Relaxed structures: Fm-3m Ag(110) on I4/mmm La2O2Te(103)

6 cells of Ag(110) on 2 of La2O2Te(103), with [001] along [010]; the film is strained by +3.8% and +0.7% in the plane and −1.2% along its normal. The learned potential PET-MAD placed the film on the substrate, for up to three pairs of terminations. DFT then relaxed up to 6 Å on each side of the interface, with the rest of the substrate held and the rest of the film rigid, and the same atoms of each slab alone.

The interface (Ag48La28O28Te14), relaxed in r2SCAN+rVV10:
118
Lattice="4.113 0 0 0 17.9745 0 0 0 44.8" pbc="T T F"
O 2.058 4.047 6.908
O 0.001 13.034 6.908
La 2.054 1.771 7.578
La 4.107 4.905 7.608
Te 2.05 7.929 7.574
La 4.11 10.758 7.578
La 2.051 13.893 7.608
Te 4.106 16.917 7.574
O 4.112 2.67 8.323
O 2.056 11.657 8.323
O 2.057 1.33 9.836
O 0.001 10.317 9.836
La 4.111 7.998 10.443
La 2.054 16.985 10.443
Te 2.057 5.098 10.518
Te 0 14.085 10.518
La 4.112 2.172 10.674
La 2.055 11.16 10.674
O 2.056 8.901 11.3
O 0 17.889 11.3
O 0 7.506 12.779
O 2.057 16.493 12.779
Te 2.057 2.307 13.526
La 0 5.225 13.453
Te 0 11.294 13.526
La 2.057 14.212 13.453
La 2.057 8.375 13.599
La 0 17.363 13.599
O 2.057 6.094 14.274
O 0 15.082 14.274
O 0 4.683 15.769
O 2.057 13.67 15.769
La 0 2.402 16.444
La 2.057 11.389 16.444
Te 0 8.47 16.517
Te 2.057 17.458 16.517
La 2.057 5.552 16.59
La 0 14.539 16.59
O 2.057 3.271 17.265
O 0 12.258 17.265
O 0 1.859 18.76
O 2.057 10.846 18.76
La 2.057 8.565 19.435
La 0 17.553 19.435
Te 0 5.647 19.508
Te 2.057 14.634 19.508
La 2.057 2.728 19.581
La 0 11.716 19.581
O 2.057 0.447 20.256
O 0 9.435 20.256
O 2.075 8.042 21.754
O 4.096 17.029 21.754
La 2.086 5.75 22.4
La 4.086 14.739 22.402
Te 0.005 2.812 22.523
Te 2.053 11.799 22.522
La 0.017 8.912 22.58
La 2.041 17.899 22.581
O 0.032 6.631 23.207
O 2.027 15.619 23.208
O 2.081 5.232 24.706
O 4.092 14.22 24.707
La 1.993 2.971 25.441
La 0.069 11.958 25.438
La 0.064 6.103 25.518
La 1.996 15.089 25.521
Te 3.931 0.005 25.595
Te 2.247 8.992 25.598
O 4.071 3.827 26.077
O 2.104 12.814 26.078
Ag 3.235 1.313 28.117
Ag 2.936 7.398 28.137
Ag 2.967 10.3 28.118
Ag 3.267 16.384 28.132
Ag 3.135 4.346 28.192
Ag 3.067 13.336 28.191
Ag 1.139 2.821 29.431
Ag 1.01 5.875 29.399
Ag 0.95 11.81 29.43
Ag 1.079 14.864 29.399
Ag 0.919 8.857 29.481
Ag 1.171 17.843 29.479
Ag 3.163 1.368 30.894
Ag 3.112 4.359 30.915
Ag 3.068 7.349 30.904
Ag 3.04 10.356 30.894
Ag 3.091 13.346 30.914
Ag 3.136 16.337 30.902
Ag 1.06 2.86 32.303
Ag 1.037 5.856 32.296
Ag 1.028 8.852 32.305
Ag 1.031 11.848 32.303
Ag 1.054 14.843 32.296
Ag 1.064 17.839 32.305
Ag 3.102 1.363 33.723
Ag 3.102 4.359 33.723
Ag 3.102 7.355 33.723
Ag 3.102 10.351 33.723
Ag 3.102 13.346 33.723
Ag 3.102 16.342 33.723
Ag 1.046 2.864 35.118
Ag 1.046 5.86 35.118
Ag 1.046 8.855 35.118
Ag 1.046 11.851 35.118
Ag 1.046 14.847 35.118
Ag 1.046 17.843 35.118
Ag 3.101 1.363 36.612
Ag 3.101 4.359 36.612
Ag 3.101 7.355 36.612
Ag 3.101 10.351 36.612
Ag 3.101 13.347 36.612
Ag 3.101 16.342 36.612
Ag 1.042 2.861 37.887
Ag 1.042 5.856 37.887
Ag 1.042 8.852 37.887
Ag 1.042 11.848 37.887
Ag 1.042 14.844 37.887
Ag 1.042 17.839 37.887

The strained slab of Fm-3m Ag(110) alone (Ag48), relaxed in r2SCAN+rVV10:
48
Lattice="4.113 0 0 0 17.9745 0 0 0 23.04" pbc="T T F"
Ag 3.105 1.365 6.64
Ag 3.104 4.363 6.639
Ag 3.104 7.358 6.639
Ag 3.103 10.357 6.64
Ag 3.104 13.352 6.641
Ag 3.104 16.345 6.641
Ag 1.05 2.866 7.91
Ag 1.049 5.86 7.911
Ag 1.049 8.857 7.91
Ag 1.049 11.854 7.913
Ag 1.05 14.849 7.913
Ag 1.05 17.844 7.912
Ag 3.106 1.37 9.415
Ag 3.106 4.366 9.414
Ag 3.106 7.362 9.414
Ag 3.107 10.356 9.414
Ag 3.107 13.351 9.415
Ag 3.106 16.348 9.415
Ag 1.051 2.867 10.799
Ag 1.051 5.861 10.8
Ag 1.05 8.856 10.799
Ag 1.05 11.851 10.801
Ag 1.05 14.848 10.8
Ag 1.05 17.844 10.801
Ag 3.107 1.365 12.237
Ag 3.107 4.36 12.237
Ag 3.107 7.356 12.237
Ag 3.107 10.352 12.237
Ag 3.107 13.348 12.237
Ag 3.107 16.343 12.237
Ag 1.051 2.865 13.633
Ag 1.051 5.861 13.633
Ag 1.051 8.857 13.633
Ag 1.051 11.853 13.633
Ag 1.051 14.848 13.633
Ag 1.051 17.844 13.633
Ag 3.106 1.365 15.127
Ag 3.106 4.361 15.127
Ag 3.106 7.356 15.127
Ag 3.106 10.352 15.127
Ag 3.106 13.348 15.127
Ag 3.106 16.344 15.127
Ag 1.047 2.862 16.401
Ag 1.047 5.858 16.401
Ag 1.047 8.854 16.401
Ag 1.047 11.849 16.401
Ag 1.047 14.845 16.401
Ag 1.047 17.841 16.401
